Relaxed structures: P63/mmc Ti3AlC2(0001) on Fm-3m Cu(111)

3 cells of Ti3AlC2(0001) on 4 of Cu(111), with [01-10] along [10-1]; the film is strained by −5.0% and −5.0% in the plane and +2.7% along its normal. The learned potential PET-MAD placed the film on the substrate, for up to three pairs of terminations. DFT then relaxed up to 6 Å on each side of the interface, with the rest of the substrate held and the rest of the film rigid, and the same atoms of each slab alone.

The interface (6 Al, 12 C, 24 Cu and 18 Ti atoms), relaxed in r2SCAN+rVV10:
60
Lattice="5.0479 0 0 -2.5239 4.3716 0 0 0 43.2" pbc="T T F"
Cu 1.262 0.724 7.004
Cu 3.787 0.724 7.004
Cu 0.001 2.909 7.004
Cu 2.525 2.909 7.004
Cu 0 1.452 9.031
Cu 2.524 1.452 9.031
Cu -1.262 3.638 9.031
Cu 1.262 3.638 9.031
Cu 0.005 0.002 11.064
Cu 2.529 0.002 11.064
Cu -1.257 2.188 11.064
Cu 1.267 2.188 11.064
Cu 1.276 0.725 13.115
Cu 3.798 0.732 13.11
Cu 0.023 2.912 13.11
Cu 2.541 2.917 13.111
Cu 0.005 1.447 15.169
Cu 2.531 1.485 15.165
Cu -1.217 3.634 15.165
Cu 1.288 3.654 15.165
Cu 2.608 0.106 17.223
Cu 1.164 2.206 17.241
Cu -2.43 4.275 17.235
Cu -1.242 2.183 17.295
Ti -0.38 0.775 19.541
Ti 2.173 2.216 19.544
Ti -0.379 3.653 19.543
C 1.311 0.754 20.656
C -1.214 2.211 20.689
C 1.311 3.669 20.657
Ti 2.993 0.754 21.984
Ti 0.473 2.213 21.984
Ti -2.055 3.673 21.983
C -0.371 0.758 23.293
C 2.154 2.214 23.293
C -0.371 3.671 23.293
Ti 1.31 0.753 24.419
Ti -1.214 2.211 24.419
Ti 1.31 3.668 24.419
Al 2.992 0.756 26.735
Al 0.468 2.213 26.735
Al -2.056 3.671 26.735
Ti 1.309 0.758 29.049
Ti -1.215 2.215 29.049
Ti 1.309 3.672 29.049
C -0.374 0.757 30.189
C 2.15 2.215 30.189
C -0.374 3.672 30.189
Ti 2.988 0.758 31.503
Ti 0.464 2.215 31.503
Ti -2.06 3.672 31.503
C 1.305 0.755 32.816
C -1.219 2.212 32.816
C 1.305 3.669 32.816
Ti -0.377 0.755 33.958
Ti 2.147 2.212 33.958
Ti -0.377 3.67 33.958
Al 2.992 0.752 36.236
Al 0.468 2.21 36.236
Al -2.056 3.667 36.236

The strained slab of P63/mmc Ti3AlC2(0001) alone (6 Al, 12 C and 18 Ti atoms), relaxed in r2SCAN+rVV10:
36
Lattice="5.0479 0 0 -2.5239 4.3716 0 0 0 30.24" pbc="T T F"
Ti -0.363 0.776 6.797
Ti 2.161 2.233 6.797
Ti -0.363 3.69 6.796
C 1.318 0.773 7.905
C -1.206 2.23 7.905
C 1.318 3.687 7.905
Ti 3.002 0.774 9.233
Ti 0.478 2.231 9.233
Ti -2.046 3.688 9.233
C -0.363 0.775 10.544
C 2.161 2.232 10.544
C -0.363 3.689 10.544
Ti 1.317 0.771 11.67
Ti -1.207 2.228 11.67
Ti 1.317 3.686 11.67
Al 2.999 0.774 13.986
Al 0.475 2.231 13.986
Al -2.049 3.688 13.986
Ti 1.317 0.775 16.3
Ti -1.207 2.233 16.3
Ti 1.316 3.69 16.3
C -0.367 0.775 17.439
C 2.157 2.232 17.439
C -0.367 3.689 17.439
Ti 2.996 0.776 18.754
Ti 0.472 2.233 18.754
Ti -2.052 3.69 18.754
C 1.313 0.772 20.067
C -1.211 2.23 20.067
C 1.313 3.687 20.067
Ti -0.369 0.773 21.208
Ti 2.155 2.23 21.208
Ti -0.369 3.687 21.208
Al 2.999 0.77 23.486
Al 0.475 2.227 23.486
Al -2.048 3.684 23.486

The interface (6 Al, 12 C, 24 Cu and 18 Ti atoms), relaxed in r2SCAN+rVV10:
60
Lattice="5.0479 0 0 -2.5239 4.3716 0 0 0 43.2" pbc="T T F"
Cu 1.262 0.724 7.069
Cu 3.787 0.724 7.069
Cu 0.001 2.909 7.069
Cu 2.525 2.909 7.069
Cu 0 1.452 9.097
Cu 2.524 1.452 9.097
Cu -1.262 3.638 9.097
Cu 1.262 3.638 9.097
Cu 0.005 0.002 11.129
Cu 2.529 0.002 11.129
Cu -1.257 2.188 11.129
Cu 1.267 2.188 11.129
Cu 1.277 0.732 13.177
Cu 3.801 0.738 13.188
Cu 0.013 2.912 13.18
Cu 2.529 2.925 13.168
Cu 2.537 1.499 15.218
Cu -1.259 3.632 15.207
Cu 1.262 3.658 15.239
Cu 0.046 1.447 15.258
Cu 2.447 0.083 17.192
Cu -1.18 2.148 17.287
Cu 2.513 4.319 17.334
Cu 1.269 2.256 17.394
Al 2.863 2.528 19.445
Al 0.469 3.906 19.435
Al 0.409 1.099 19.451
Ti 3.759 1.045 21.733
Ti -1.285 3.96 21.73
Ti 1.237 2.501 21.752
C 2.08 1.044 22.867
C -0.448 2.504 22.867
C 2.081 3.963 22.867
Ti 0.396 1.046 24.178
Ti 2.92 2.505 24.178
Ti 0.396 3.962 24.178
C 3.761 1.047 25.486
C 1.238 2.505 25.486
C -1.286 3.962 25.486
Ti 2.08 1.048 26.623
Ti -0.444 2.505 26.623
Ti 2.08 3.962 26.623
Al 0.4 1.047 28.939
Al 2.924 2.504 28.939
Al 0.4 3.962 28.939
Ti 2.083 1.046 31.253
Ti -0.441 2.503 31.253
Ti 2.083 3.961 31.253
C 3.766 1.046 32.389
C 1.242 2.503 32.389
C -1.282 3.96 32.389
Ti 0.399 1.045 33.698
Ti 2.923 2.502 33.698
Ti 0.399 3.96 33.698
C 2.082 1.044 35.044
C -0.442 2.501 35.044
C 2.082 3.958 35.044
Ti 3.764 1.044 36.17
Ti 1.24 2.501 36.17
Ti -1.284 3.958 36.17

The strained slab of P63/mmc Ti3AlC2(0001) alone (6 Al, 12 C and 18 Ti atoms), relaxed in r2SCAN+rVV10:
36
Lattice="5.0479 0 0 -2.5239 4.3716 0 0 0 30.24" pbc="T T F"
Al 0.391 1.071 6.761
Al 2.915 2.528 6.761
Al 0.391 3.985 6.761
Ti 3.753 1.065 9.053
Ti 1.229 2.522 9.053
Ti -1.295 3.979 9.053
C 2.072 1.068 10.187
C -0.452 2.525 10.187
C 2.072 3.982 10.187
Ti 0.389 1.068 11.492
Ti 2.913 2.525 11.492
Ti 0.389 3.982 11.492
C 3.754 1.068 12.803
C 1.23 2.525 12.803
C -1.294 3.982 12.803
Ti 2.072 1.068 13.94
Ti -0.452 2.525 13.94
Ti 2.072 3.983 13.94
Al 0.393 1.068 16.256
Al 2.917 2.525 16.256
Al 0.393 3.982 16.256
Ti 2.075 1.067 18.57
Ti -0.449 2.524 18.57
Ti 2.075 3.981 18.57
C 3.759 1.066 19.706
C 1.235 2.523 19.706
C -1.289 3.98 19.706
Ti 0.392 1.066 21.015
Ti 2.916 2.523 21.015
Ti 0.392 3.98 21.015
C 2.075 1.064 22.361
C -0.449 2.522 22.361
C 2.075 3.979 22.361
Ti 3.756 1.064 23.487
Ti 1.232 2.521 23.487
Ti -1.292 3.978 23.487
